Relaxed point defects in BaZn2O3 (Immm)

Each is one defect in a periodic cell, named by the atoms that it adds and removes. Nearby atoms may have rearranged, and its site needn't be the most stable one. Unless it was free, the lattice is the bulk crystal's, which may come from another functional.

One O vacancy (Ba9O26Zn18, charge +2), relaxed in r2SCAN:
53
Lattice="5.2967 6.4655 5.2348 -5.2967 6.4655 5.2348 5.2967 -6.4655 5.2348" pbc="T T T"
Zn 1.763 2.286 1.929
O 0.094 1.885 2.863
O 3.512 -4.259 5.213
Ba 1.764 -2.125 5.235
Ba 1.763 2.122 5.234
Ba -1.768 2.182 5.228
O 0.017 4.258 5.212
O 3.511 4.256 5.212
O -3.533 4.427 5.249
Ba -1.709 6.465 5.236
Ba 5.236 6.464 5.234
O 3.583 -0.001 5.266
Ba 1.765 6.466 5.254
Zn 3.547 0.001 7.219
Zn 7.06 0 7.194
Zn 7.061 4.177 7.164
Zn 0.026 4.3 7.195
Zn 3.501 4.3 7.194
Zn 0.025 8.63 7.196
Zn 3.504 8.629 7.196
O 0.109 6.464 7.425
O 3.42 6.463 7.427
O 3.589 -2.214 7.534
O 7.06 -2.183 7.509
O -0.061 2.211 7.534
O 3.587 2.212 7.534
O 7.061 2.18 7.509
O 1.764 -0.001 8.145
O -1.861 4.576 8.098
O 5.389 4.573 8.099
O -1.862 8.353 8.097
O 5.307 0.001 8.222
O 1.763 4.259 8.261
O 1.765 8.669 8.26
Zn 1.764 -2.151 8.491
Zn 5.31 -2.086 8.511
Zn 1.763 2.15 8.491
Zn 5.308 2.09 8.51
Zn 1.764 6.464 8.523
Zn -1.528 6.465 8.563
Zn 5.057 6.463 8.564
O 5.313 2.206 10.447
O 1.764 2.037 10.483
Ba 0 4.281 10.465
Ba 3.528 4.282 10.463
O 1.763 6.465 10.482
O 5.24 6.464 10.501
Ba -0.001 8.649 10.464
Zn 5.277 6.464 12.454
O 5.235 4.252 12.769
O 3.516 6.464 13.456
Zn 3.514 4.378 13.745
Zn 3.515 8.552 13.746

One O vacancy (Ba9O26Zn18, charge +1, atomic moments summing to 0.5 μB), loosely relaxed in r2SCAN:
53
Lattice="5.2967 6.4655 5.2348 -5.2967 6.4655 5.2348 5.2967 -6.4655 5.2348" pbc="T T T"
Zn 1.762 2.218 1.965
O 0.037 2.034 2.93
O 3.516 -4.28 5.223
Ba 1.76 -2.138 5.249
O 3.576 -0.001 5.242
Ba -1.77 2.159 5.213
O 0.013 4.278 5.224
O 3.515 4.278 5.224
Ba 1.758 2.133 5.25
O -3.533 4.392 5.254
Ba 1.755 6.466 5.258
Zn 3.549 -0.001 7.205
Zn 7.062 -0.001 7.199
Zn 7.059 4.245 7.201
Zn 0.011 4.309 7.206
Zn 3.516 4.309 7.206
Zn 0.011 8.621 7.207
Zn 3.517 8.62 7.205
O 3.565 -2.178 7.513
O 7.061 -2.182 7.489
O -0.036 2.176 7.517
O 3.565 2.176 7.513
O 7.06 2.18 7.488
O 0.042 6.465 7.466
O 3.485 6.464 7.463
O 1.763 -0.001 8.161
O 5.313 -0.001 8.222
O 1.764 4.272 8.24
O -1.808 4.432 8.164
O 5.333 4.428 8.165
O -1.808 8.498 8.164
O 1.765 8.657 8.241
Zn 5.306 -2.132 8.501
Zn 5.307 2.131 8.502
Zn 1.765 2.155 8.493
Zn -1.729 6.465 8.489
Zn 1.765 6.465 8.499
Zn 5.256 6.464 8.487
Ba 3.558 -0.001 10.441
Ba 0.008 4.304 10.447
Ba 3.524 4.304 10.445
Ba 0.006 8.623 10.447
O 1.765 2.072 10.488
O 5.309 2.185 10.46
O 1.765 6.465 10.472
O 5.246 6.464 10.475
Zn 5.275 6.465 12.437
O 5.26 4.288 12.751
O 3.512 6.464 13.461
Zn 3.517 4.334 13.736
Zn 7.062 4.309 13.729
Zn 3.517 8.597 13.734
Ba 5.278 6.466 15.682

One Ba vacancy (Ba8O27Zn18, charge -2), loosely relaxed in r2SCAN:
53
Lattice="5.2967 6.4655 5.2348 -5.2967 6.4655 5.2348 5.2967 -6.4655 5.2348" pbc="T T T"
Zn 1.748 2.096 1.949
Zn 1.749 -2.099 1.95
O 1.828 -0.001 2.334
O 0 2.143 2.984
Zn 0.001 -0.001 3.175
Ba 1.767 -2.118 5.23
O -0.001 0.001 5.233
O 3.608 0.001 5.232
Ba 1.762 2.104 5.232
O -3.423 4.241 5.229
O 3.416 4.237 5.231
O 0.006 4.282 5.231
Zn 3.587 -0.001 7.197
Zn 7.008 0 7.195
Zn 0.001 4.31 7.192
Zn 3.55 4.364 7.187
Zn 0.002 8.62 7.191
Zn 3.548 8.564 7.185
Zn 0.002 -0.002 7.292
O 0.001 6.466 7.44
O 3.549 -2.171 7.484
O 7.048 -2.168 7.484
O 0.001 2.144 7.48
O 3.548 2.168 7.481
O 7.048 2.168 7.485
O 3.471 6.464 7.568
O 1.827 0 8.131
O -1.75 4.297 8.211
O 1.753 4.298 8.211
O 5.298 4.322 8.217
O -1.752 8.634 8.211
O 1.752 8.634 8.212
O 5.298 -0.001 8.257
Zn 5.298 -2.155 8.506
Zn 1.751 -2.101 8.507
Zn 1.752 2.1 8.508
Zn 5.297 2.155 8.506
Zn -1.707 6.465 8.503
Zn 1.709 6.467 8.504
Ba 3.384 -0.001 10.464
Ba 7.212 0.013 10.466
O 1.876 2.23 10.464
O 5.296 2.183 10.466
O 8.723 2.225 10.465
Ba -0.004 4.197 10.463
Ba 3.537 4.351 10.463
O 1.693 6.461 10.467
Ba 3.522 8.581 10.466
Ba 0.013 8.731 10.467
O 5.296 4.321 12.714
O 3.471 6.466 13.365
Zn 3.546 4.364 13.743
Zn 3.546 8.567 13.745

One interstitial O atom (Ba9O28Zn18, charge -2), loosely relaxed in r2SCAN:
55
Lattice="5.2967 6.4655 5.2348 -5.2967 6.4655 5.2348 5.2967 -6.4655 5.2348" pbc="T T T"
Zn 1.662 2.173 1.93
O 1.737 0.006 2.25
O -0.089 2.154 2.987
O 3.523 -0.014 5.117
Ba 1.715 2.185 5.097
O 3.522 4.371 5.113
Ba 1.791 -2.097 5.176
O -3.526 4.337 5.194
O -0.039 4.328 5.18
Ba -1.775 6.502 5.269
O 3.482 2.183 6.836
Zn 3.514 0.179 7.127
Zn 3.514 4.193 7.128
Zn 3.503 8.635 7.12
Zn 0.011 0.043 7.151
Zn 7.015 0.035 7.16
Zn 0.009 4.298 7.157
Zn 7.026 4.31 7.17
Zn 0.067 8.64 7.175
O 3.508 -2.155 7.391
O 0.024 2.164 7.439
O 7.002 2.167 7.444
O 3.508 6.464 7.384
O 7.022 -2.134 7.491
O -0.003 6.466 7.473
O -1.784 8.637 8.046
O 1.766 -0.014 8.136
O 5.258 -0.013 8.133
O -1.778 4.29 8.115
O 1.757 4.346 8.149
O 5.27 4.343 8.146
O 1.809 8.621 8.239
Zn 1.796 -2.111 8.444
Zn 5.221 -2.112 8.432
Zn 5.232 6.449 8.424
Zn -1.776 6.489 8.416
Zn 1.788 6.45 8.435
Zn 1.808 2.177 8.517
Zn 5.257 2.177 8.55
O 3.53 2.167 9.358
Ba 7.055 -0.027 10.404
O 8.818 2.156 10.39
Ba -0.045 4.353 10.405
O 1.767 6.469 10.421
O 5.264 6.471 10.41
Ba 0.013 8.647 10.352
Ba 3.507 8.64 10.426
O 1.248 2.168 10.542
Ba 3.506 4.3 10.507
O 5.806 2.177 10.558
O 5.303 4.337 12.715
O 3.515 6.51 13.338
Zn 3.519 4.326 13.649
Zn 3.514 8.637 13.674
Ba 5.263 6.45 15.637

One interstitial O atom (Ba9O28Zn18, charge -1, atomic moments summing to 0.9 μB), loosely relaxed in r2SCAN:
55
Lattice="5.2967 6.4655 5.2348 -5.2967 6.4655 5.2348 5.2967 -6.4655 5.2348" pbc="T T T"
Zn 1.719 2.17 1.877
O 1.742 -0.005 2.208
O -0.043 2.17 2.94
Ba 1.772 -2.099 5.149
O 3.514 0.001 5.129
Ba 1.758 2.168 5.127
O 3.514 4.339 5.131
O 0.003 0.044 5.175
O 0.003 4.294 5.175
Ba -1.783 6.316 5.269
Zn 3.517 0.07 7.135
O 3.512 2.17 7.074
Zn 3.517 4.273 7.137
Zn 0.014 8.637 7.118
Zn 3.512 8.636 7.119
Zn 0.035 0.074 7.167
Zn 6.995 0.07 7.162
Zn 0.035 4.267 7.167
Zn 6.994 4.27 7.162
O 3.515 -2.134 7.407
O 7.039 -2.12 7.444
O 0.038 2.17 7.442
O 6.99 2.17 7.439
O -0.009 6.459 7.443
O 3.515 6.475 7.408
O -1.783 4.3 8.089
O -1.783 8.637 8.058
O 1.78 0.005 8.173
O 5.252 0.003 8.171
O 1.779 4.335 8.173
O 5.253 4.335 8.172
O 1.773 8.636 8.178
Zn 1.762 -2.139 8.416
Zn 5.269 -2.141 8.417
Zn -1.78 6.485 8.411
Zn 1.761 6.483 8.416
Zn 5.27 6.484 8.417
Zn 1.892 2.171 8.509
Zn 5.141 2.169 8.505
O 3.519 2.168 9.694
Ba 7.067 -0.025 10.385
O 8.808 2.168 10.393
Ba -0.043 4.363 10.385
O 1.727 6.509 10.407
Ba -0.029 8.634 10.362
Ba 3.515 8.633 10.418
O 1.727 10.76 10.407
O 1.288 2.171 10.46
O 5.737 2.17 10.465
Ba 3.516 4.489 10.504
O 5.289 4.347 12.679
O 3.514 6.506 13.324
Zn 3.516 4.326 13.647
Zn 3.513 8.636 13.664
Ba 5.257 6.442 15.621

One interstitial Ba atom (Ba10O27Zn18, charge +2), loosely relaxed in r2SCAN:
55
Lattice="5.2967 6.4655 5.2348 -5.2967 6.4655 5.2348 5.2967 -6.4655 5.2348" pbc="T T T"
Zn 1.846 -2.161 1.986
Zn -1.786 2.22 2.004
Zn 1.79 2.171 1.972
O 1.756 0.041 2.32
O -0.053 2.089 2.936
Ba 1.69 1.528 5.018
O 4.183 4.308 5.089
O 3.586 -4.25 5.257
O 3.585 -0.068 5.258
O -3.48 4.305 5.284
O -0.273 4.305 5.279
Ba 5.293 -2.162 5.435
Ba 1.992 4.319 6.197
Zn 4.516 4.31 6.949
Zn 3.509 -0.077 7.24
Zn 7.084 -0.025 7.209
Zn -0.07 8.64 7.197
O -0.026 2.183 7.37
O 3.504 2.456 7.398
Zn -0.377 4.305 7.371
O 3.506 6.168 7.401
O -0.027 6.432 7.371
O 3.467 -2.159 7.631
O 7.051 2.106 7.56
O 7.045 -2.159 7.688
O 1.751 0.124 8.112
O 1.751 8.493 8.115
O 5.241 0.06 8.172
O -1.765 8.582 8.252
Zn 5.205 2.16 8.428
O -1.919 4.306 8.442
Zn 5.21 6.455 8.43
Zn -1.726 2.176 8.455
Zn 1.717 2.216 8.489
O 1.356 4.31 8.525
O 5.544 4.308 8.462
Zn -1.728 6.434 8.456
Zn 1.714 6.4 8.492
Zn 5.252 -2.161 8.584
Ba 6.991 0.604 10.259
Ba 3.467 4.309 10.331
Ba 3.487 0.011 10.447
Ba 0.051 0.196 10.383
O 5.162 2.226 10.443
O 5.159 6.384 10.443
Ba 0.046 8.419 10.386
Ba 3.493 8.596 10.447
O 1.802 2.174 10.485
O 1.798 6.441 10.487
Ba 7.046 4.308 10.575
Zn 5.228 6.439 12.431
O 5.337 4.307 12.702
O 3.532 6.495 13.486
Zn 3.598 4.306 13.686
Zn 6.987 4.304 13.812

One interstitial Zn atom (Ba9O27Zn19, charge +2), loosely relaxed in r2SCAN:
55
Lattice="5.2967 6.4655 5.2348 -5.2967 6.4655 5.2348 5.2967 -6.4655 5.2348" pbc="T T T"
Zn 1.79 2.136 1.938
Zn 1.804 -2.179 1.963
Zn -1.71 2.178 1.99
O 1.785 0.02 2.255
O 0.014 2.103 2.992
Ba 1.762 1.741 5.125
O 3.611 -4.299 5.245
O 3.609 -0.059 5.248
Ba 5.33 -2.182 5.277
O 0.223 4.284 5.304
O 3.457 4.301 5.272
Zn 1.87 4.277 6.314
Zn 3.583 -0.095 7.225
Zn 7.08 -0.027 7.172
Zn 4.007 4.302 7.218
Zn -0.041 8.629 7.216
Zn -0.287 4.285 7.294
O -0.034 2.148 7.43
O -0.038 6.43 7.424
O 7.066 -2.178 7.463
O 7.075 2.087 7.493
O 3.556 2.313 7.453
O 3.556 6.295 7.452
O 3.577 -2.182 7.608
O 1.798 0.037 8.112
O 1.791 8.549 8.115
O 5.303 0.006 8.222
O 1.611 4.299 8.203
O -1.868 4.284 8.342
O -1.768 8.604 8.253
Zn 1.762 2.135 8.434
O 5.495 4.292 8.369
Zn 1.753 6.447 8.436
Zn 5.377 -2.182 8.531
Zn 5.299 2.128 8.472
Zn -1.747 6.438 8.472
Zn 5.307 6.443 8.467
Ba 7.049 0.367 10.346
Ba 0.04 0.031 10.401
Ba 3.534 0.004 10.43
O 1.784 2.115 10.424
Ba 3.502 4.289 10.441
O 1.78 6.467 10.424
Ba 0.03 8.552 10.416
Ba 3.536 8.567 10.439
O 5.237 2.186 10.467
Ba 7.074 4.279 10.543
O 5.241 6.388 10.464
O 1.777 10.751 10.479
Zn 5.266 6.409 12.449
O 5.302 4.288 12.804
O 3.531 6.435 13.475
Zn 3.496 4.288 13.727
Zn 7.073 4.278 13.747
Zn 3.547 8.593 13.706

One interstitial Zn atom (Ba9O27Zn19, charge +1, atomic moments summing to 0.7 μB), loosely relaxed in r2SCAN:
55
Lattice="5.2967 6.4655 5.2348 -5.2967 6.4655 5.2348 5.2967 -6.4655 5.2348" pbc="T T T"
Zn 1.788 2.132 1.938
Zn 1.799 -2.177 1.961
Zn -1.706 2.177 1.995
O 1.786 0.009 2.238
O 0.026 2.113 3
Zn 0.017 -0.02 3.234
Ba 1.768 1.741 5.126
O 3.606 -4.298 5.246
O 3.609 -0.064 5.248
Ba 5.321 -2.18 5.273
O 0.143 4.286 5.29
O 3.507 4.293 5.257
Zn 1.843 4.283 6.276
Zn 3.589 -0.074 7.23
Zn 7.084 -0.02 7.171
Zn 3.96 4.293 7.235
Zn -0.041 8.625 7.221
Zn -0.275 4.284 7.305
O 7.071 -2.175 7.437
O -0.033 2.136 7.433
O -0.036 6.437 7.431
O 7.078 2.103 7.475
O 3.565 2.259 7.456
O 3.567 6.329 7.456
O 3.576 -2.177 7.577
O 1.791 0.017 8.123
O 1.79 8.558 8.123
O 5.32 0.002 8.232
O 1.63 4.29 8.238
O -1.776 8.6 8.253
Zn 1.765 2.138 8.436
O -1.867 4.287 8.351
O 5.478 4.29 8.365
Zn 1.762 6.436 8.436
Zn 5.379 -2.178 8.527
Zn 5.308 2.131 8.47
Zn -1.75 6.439 8.473
Ba 0.03 0.019 10.415
Ba 3.547 -0.003 10.43
Ba 7.058 0.363 10.36
O 1.786 2.108 10.428
O 1.785 6.468 10.427
Ba 0.025 8.557 10.415
Ba 3.544 8.578 10.433
O 5.242 2.185 10.468
Ba 3.52 4.289 10.45
Ba 7.068 4.287 10.542
O 5.242 6.39 10.468
O 1.782 10.754 10.473
Zn 5.258 6.41 12.455
O 5.295 4.287 12.781
O 3.522 6.443 13.487
Zn 3.493 4.288 13.732
Zn 7.073 4.282 13.743
Zn 3.546 8.599 13.705

O in place of one Ba atom (Ba8O28Zn18, charge -2), loosely relaxed in r2SCAN:
54
Lattice="5.2967 6.4655 5.2348 -5.2967 6.4655 5.2348 5.2967 -6.4655 5.2348" pbc="T T T"
Zn 1.735 2.075 1.907
Zn 1.754 -2.079 1.954
Zn -1.732 2.134 1.977
O 1.826 -0.001 2.338
O 0.045 2.167 2.992
Zn 0.029 0.022 3.214
O 3.177 4.118 4.92
O 3.607 0.036 5.227
O -3.341 4.253 5.235
O 0.03 4.287 5.23
Ba 1.784 -2.135 5.264
O 0.003 0.009 5.273
Ba 1.707 2.02 5.258
Ba 1.987 6.477 5.275
O 4.255 4.878 5.618
Zn 3.634 -0.002 7.188
Zn 6.965 0.061 7.188
Zn 0.018 4.318 7.178
Zn 0.014 8.624 7.167
Zn -0.003 0.024 7.332
O 7.006 -2.127 7.369
Zn 3.598 4.406 7.404
O 0.013 6.468 7.431
O 3.579 -2.158 7.491
O 0.012 2.162 7.5
O 7.045 2.214 7.468
O 3.574 2.257 7.452
O 3.467 6.566 7.76
O 1.864 0.028 8.095
O -1.757 8.627 8.114
O -1.728 4.316 8.216
O 1.773 4.331 8.216
O 1.727 8.703 8.204
O 5.295 0.035 8.287
O 5.364 4.351 8.358
Zn 5.333 -2.151 8.515
Zn 1.767 -2.071 8.523
Zn 1.776 2.11 8.501
Zn 5.322 2.171 8.515
Zn -1.698 6.475 8.494
Zn 1.664 6.525 8.534
O 1.904 2.243 10.438
Ba -0.026 8.823 10.428
Ba 3.429 0.003 10.463
O 5.321 2.186 10.465
O 8.746 2.227 10.477
Ba 0.002 4.206 10.451
Ba 3.534 4.384 10.452
O 1.643 6.527 10.474
Ba 3.519 8.588 10.454
O 5.302 4.367 12.703
O 3.439 6.495 13.331
Zn 3.49 4.358 13.499
Zn 3.539 8.6 13.742

O in place of one Ba atom (Ba8O28Zn18, charge -4), loosely relaxed in r2SCAN:
54
Lattice="5.2967 6.4655 5.2348 -5.2967 6.4655 5.2348 5.2967 -6.4655 5.2348" pbc="T T T"
Zn 1.681 -1.855 1.786
Zn 1.685 1.907 1.778
Zn 0.051 0.015 2.818
O -0.036 2.21 2.864
O 1.735 -0.02 3.765
O -3.341 4.101 5.122
Ba 1.7 -1.99 5.242
Ba 1.698 1.974 5.234
O 3.354 4.144 5.176
O 0.019 4.254 5.178
O 3.98 0.001 5.281
O -4.043 6.486 6.448
Zn 7 -0.014 7.149
Zn -0.057 4.3 7.127
Zn 3.504 4.329 7.116
Zn -0.052 8.622 7.131
Zn 3.5 8.596 7.12
Zn 3.641 -0.004 7.173
O 3.517 -2.154 7.448
O 7.017 -2.104 7.373
O 7.022 2.06 7.38
O -0.077 6.464 7.401
O 3.523 2.141 7.457
O 3.448 6.46 7.517
O -0.051 2.202 7.561
O 1.817 -0.004 8.035
O -1.859 4.325 8.045
O 5.27 4.243 8.08
O 1.718 4.347 8.108
O -1.855 8.595 8.053
O 1.72 8.577 8.124
O 5.301 -0.015 8.296
Zn 5.324 2.175 8.45
Zn 1.664 6.463 8.449
Zn 5.312 -2.182 8.451
Zn 1.739 -2.102 8.469
Zn 1.738 2.094 8.463
Zn -1.72 6.469 8.545
O 1.963 2.379 10.345
Ba 3.4 0.006 10.365
Ba 7.216 -0.009 10.448
O 5.319 2.2 10.412
O 8.652 2.304 10.411
Ba 0.002 4.168 10.406
Ba 3.556 4.413 10.375
O 1.747 6.454 10.399
Ba 3.547 8.521 10.394
Ba 0.008 8.761 10.423
O 5.028 6.469 10.753
Zn 5.191 6.459 12.678
O 5.252 4.25 12.789
O 3.405 6.446 13.511
Zn 3.433 4.286 13.69
Zn 3.428 8.635 13.69

O in place of one Ba atom (Ba8O28Zn18, charge -1, atomic moments summing to 0.9 μB), loosely relaxed in r2SCAN:
54
Lattice="5.2967 6.4655 5.2348 -5.2967 6.4655 5.2348 5.2967 -6.4655 5.2348" pbc="T T T"
Zn 1.716 2.07 1.896
Zn 1.755 -2.085 1.953
Zn -1.709 2.131 1.96
O 1.844 0 2.338
O 0.036 2.143 2.991
Zn 0.04 0.017 3.217
O 3.193 4.134 4.925
O 3.608 0.042 5.229
O -3.349 4.228 5.237
O 0.042 4.298 5.23
Ba 1.783 -2.125 5.259
O 0.01 0 5.271
Ba 1.715 2.012 5.256
O 4.247 4.882 5.619
Zn 3.634 -0.023 7.18
Zn 6.96 0.054 7.181
Zn 0.01 4.323 7.175
Zn 0.004 8.626 7.166
Zn 0.013 0.017 7.325
O 6.994 -2.125 7.379
Zn 3.581 4.408 7.403
O -0.006 6.505 7.443
O 3.58 -2.171 7.504
O 0.018 2.148 7.506
O 7.063 2.209 7.498
O 3.556 2.301 7.465
O 3.46 6.536 7.74
O 1.877 0.013 8.092
O -1.778 8.671 8.125
O -1.728 4.31 8.202
O 1.757 4.365 8.204
O 1.752 8.681 8.184
O 5.286 0.056 8.271
O 5.371 4.362 8.336
Zn 5.331 -2.152 8.518
Zn 1.782 -2.078 8.53
Zn -1.734 2.13 8.521
Zn 1.765 2.089 8.513
Zn 5.311 2.174 8.518
Zn -1.699 6.462 8.505
Zn 1.653 6.521 8.531
O 1.903 2.258 10.438
Ba 0.001 4.22 10.443
Ba -0.023 8.804 10.445
Ba 3.404 0.005 10.467
Ba 7.267 0.039 10.492
O 5.318 2.198 10.465
O 8.748 2.239 10.476
Ba 3.535 4.391 10.456
O 1.649 6.542 10.471
Ba 3.531 8.581 10.469
O 5.321 4.344 12.734
O 3.447 6.461 13.31
Zn 3.489 4.353 13.493

O in place of one Ba atom (Ba8O28Zn18, charge -3, atomic moments summing to 0.9 μB), loosely relaxed in r2SCAN:
54
Lattice="5.2967 6.4655 5.2348 -5.2967 6.4655 5.2348 5.2967 -6.4655 5.2348" pbc="T T T"
O 1.337 -0.002 1.51
Zn 1.686 -2.022 1.848
Zn 1.686 2.018 1.848
O -0.052 2.177 2.908
O 1.8 -0.004 3.619
O -3.395 4.183 5.134
Ba 1.718 -2.029 5.204
Ba 1.719 2.021 5.204
O 3.367 4.167 5.172
O 0.014 4.264 5.174
O 3.909 -0.004 5.268
Zn 6.981 -0.005 7.14
Zn -0.026 4.291 7.123
Zn 3.501 4.338 7.123
Zn -0.025 8.634 7.123
Zn 3.501 8.588 7.124
Zn 3.628 -0.003 7.17
O 3.519 -2.157 7.448
O 7.015 -2.163 7.397
O 3.52 2.15 7.448
O 7.015 2.154 7.397
O -0.022 6.462 7.362
O -0.045 2.16 7.485
O 3.413 6.462 7.498
O 1.8 -0.002 8.004
O -1.807 4.324 8.067
O 1.717 4.307 8.142
O 5.245 4.282 8.142
O -1.807 8.597 8.067
O 1.716 8.616 8.143
O 5.309 -0.004 8.274
Zn 5.222 6.462 8.299
Zn 5.292 -2.182 8.452
Zn 1.724 -2.084 8.457
Zn 1.725 2.081 8.457
Zn 5.292 2.177 8.452
Zn -1.619 6.461 8.521
Zn 1.672 6.462 8.457
Ba 3.405 -0.003 10.383
Ba 7.225 -0.004 10.425
O 5.311 2.195 10.408
O 1.903 2.278 10.368
O 8.665 2.289 10.406
Ba -0.007 4.171 10.41
Ba 3.516 4.353 10.408
O 1.718 6.461 10.41
Ba 3.513 8.574 10.409
Ba -0.007 8.752 10.411
O 5.043 6.464 10.563
Zn 5.196 6.462 12.541
O 5.252 4.299 12.72
O 3.4 6.46 13.411
Zn 3.473 4.318 13.688
Zn 3.472 8.604 13.688

O in place of one Zn atom (Ba9O28Zn17, charge +2), loosely relaxed in r2SCAN:
54
Lattice="5.2967 6.4655 5.2348 -5.2967 6.4655 5.2348 5.2967 -6.4655 5.2348" pbc="T T T"
Ba 0.015 -0.001 0.317
Zn 1.823 -2.088 1.968
Zn 1.823 2.092 1.97
Zn -1.774 2.356 1.985
O 2.024 0.003 2.116
O 0.018 2.387 2.867
Ba 1.729 2.145 5.122
O 3.476 0.003 5.207
Ba -1.812 2.258 5.21
O 0.017 4.319 5.207
Ba 5.286 -2.166 5.259
Ba 5.283 2.172 5.265
O 3.515 4.313 5.292
Ba 1.779 6.465 5.252
Zn 3.5 0.003 7.181
Zn 7.143 0.002 7.218
Zn 3.525 4.121 7.223
Zn 0.021 4.326 7.167
Zn 0.024 8.61 7.169
O 0.006 2.003 7.34
O 3.508 -2.053 7.536
O 7.109 -2.123 7.499
O 3.508 2.059 7.537
O 7.113 2.121 7.496
O 0.053 6.466 7.497
O 3.636 6.446 7.937
O 5.32 4.081 8.1
O 5.348 0 8.215
O -1.685 4.218 8.195
O 1.77 4.275 8.168
O -1.684 8.718 8.196
O 1.776 8.652 8.169
O 1.773 0.002 8.307
Zn 5.342 -2.078 8.45
Zn -1.737 2.142 8.525
Zn 1.707 2.113 8.487
Zn 5.345 2.082 8.451
Zn -1.694 6.469 8.485
O 4.969 6.473 8.549
Zn 1.665 6.47 8.609
O 4.983 6.464 9.943
Ba 3.551 0 10.4
O 5.314 2.147 10.444
Ba 3.481 4.209 10.442
Ba 7.021 4.326 10.35
O 1.711 2.167 10.456
O 8.812 2.154 10.525
O 1.736 6.465 10.509
O 1.714 10.766 10.454
O 5.306 4.461 12.573
Zn 5.264 6.465 12.728
O 3.514 6.462 13.613
Zn 7.004 4.356 13.722
Zn 3.56 4.326 13.761

O in place of one Zn atom (Ba9O28Zn17, charge -2), loosely relaxed in r2SCAN:
54
Lattice="5.2967 6.4655 5.2348 -5.2967 6.4655 5.2348 5.2967 -6.4655 5.2348" pbc="T T T"
Ba 0.003 0 0.312
Zn 1.796 -2.077 1.959
Zn 1.799 2.079 1.958
O 1.983 0.001 2.079
O 0.02 2.392 2.763
Ba 1.75 2.148 5.107
O 3.519 -4.267 5.221
O 3.526 0.001 5.175
Ba -1.73 2.151 5.217
O 0.006 4.313 5.194
O 3.519 4.268 5.222
Ba 5.301 -2.186 5.268
Ba 5.304 2.188 5.269
O 0.274 0 5.509
Zn 3.463 0.001 7.16
Zn 7.105 0.001 7.175
Zn 0.033 4.322 7.19
Zn 3.525 4.404 7.217
O 3.275 6.468 7.212
Zn 3.526 8.533 7.216
Zn 0.033 8.61 7.19
O 3.46 -2.059 7.42
Zn 0.001 0.002 7.439
O 3.46 2.061 7.419
O 0.02 6.466 7.441
O 7.148 -2.053 7.454
O 7.148 2.056 7.454
O 0.012 2.192 7.459
O 5.315 4.077 7.998
O 5.282 0.002 8.146
O -1.74 4.281 8.206
O 1.775 4.284 8.242
O 1.775 8.65 8.242
O -1.74 8.652 8.207
O 1.737 0.001 8.334
Zn 5.291 -2.113 8.414
Zn 5.291 2.116 8.414
Zn -1.729 2.158 8.496
Zn 1.761 2.165 8.479
Zn -1.717 6.467 8.452
Zn 1.785 6.468 8.483
O 4.618 6.471 9.585
Ba 7.046 4.317 10.342
Ba 3.535 0 10.388
Ba 7.058 0.001 10.377
O 5.303 2.152 10.429
O 1.668 6.466 10.44
O 1.784 2.188 10.453
Ba 3.57 4.312 10.452
O 1.784 10.743 10.454
O 5.308 4.275 12.695
O 3.569 6.467 13.551
Zn 3.568 4.311 13.732
Zn 7.057 4.304 13.715

O in place of one Zn atom (Ba9O28Zn17, charge -4), loosely relaxed in r2SCAN:
54
Lattice="5.2967 6.4655 5.2348 -5.2967 6.4655 5.2348 5.2967 -6.4655 5.2348" pbc="T T T"
Ba 0.055 0.015 0.163
Zn 1.89 -2.082 1.895
Zn 1.74 2.045 2.035
O 1.991 0.013 2.081
O -0.033 2.312 2.84
Ba 1.645 -1.966 5.006
O 3.482 -4.133 5.132
Ba 5.26 -2.156 5.202
O 3.555 0.031 5.168
O -3.401 4.248 5.204
O -0.021 4.275 5.199
O 3.626 4.327 5.246
Ba 1.872 2.262 5.27
Ba 5.348 2.272 5.344
O 0.496 0.164 5.573
O 3.292 6.654 6.807
Zn 3.492 8.593 7.11
Zn 3.459 -0.017 7.158
Zn 7.034 -0.038 7.201
Zn 0.02 4.297 7.164
Zn 0.102 8.594 7.218
O 3.464 -2.1 7.345
Zn 0.124 0.009 7.391
O 0.07 6.497 7.443
O 3.495 1.993 7.498
O 7.127 1.992 7.515
Zn 3.68 4.856 7.53
O 7.113 -2.092 7.582
O 0.022 2.205 7.564
O 5.428 4.067 7.917
O 1.761 4.259 8.128
O 5.227 -0.062 8.195
O -1.722 4.35 8.174
O -1.735 8.661 8.199
O 1.812 8.619 8.297
Zn 5.235 -2.176 8.435
O 1.8 -0.029 8.444
Zn 5.275 2.135 8.443
Zn 1.833 -2.205 8.483
Zn -1.743 2.16 8.453
Zn 1.808 2.222 8.512
Zn 1.834 6.449 8.533
Zn -1.678 6.535 8.455
O 3.631 6.019 9.206
Ba 7.02 -0.041 10.268
Ba 3.575 -0.003 10.42
O 5.304 2.165 10.441
Ba 3.722 8.213 10.357
O 1.76 2.211 10.498
O 1.374 6.495 10.554
Ba 3.518 4.217 10.69
O 5.366 4.23 12.735
O 3.623 6.421 13.448
Zn 3.615 4.316 13.786
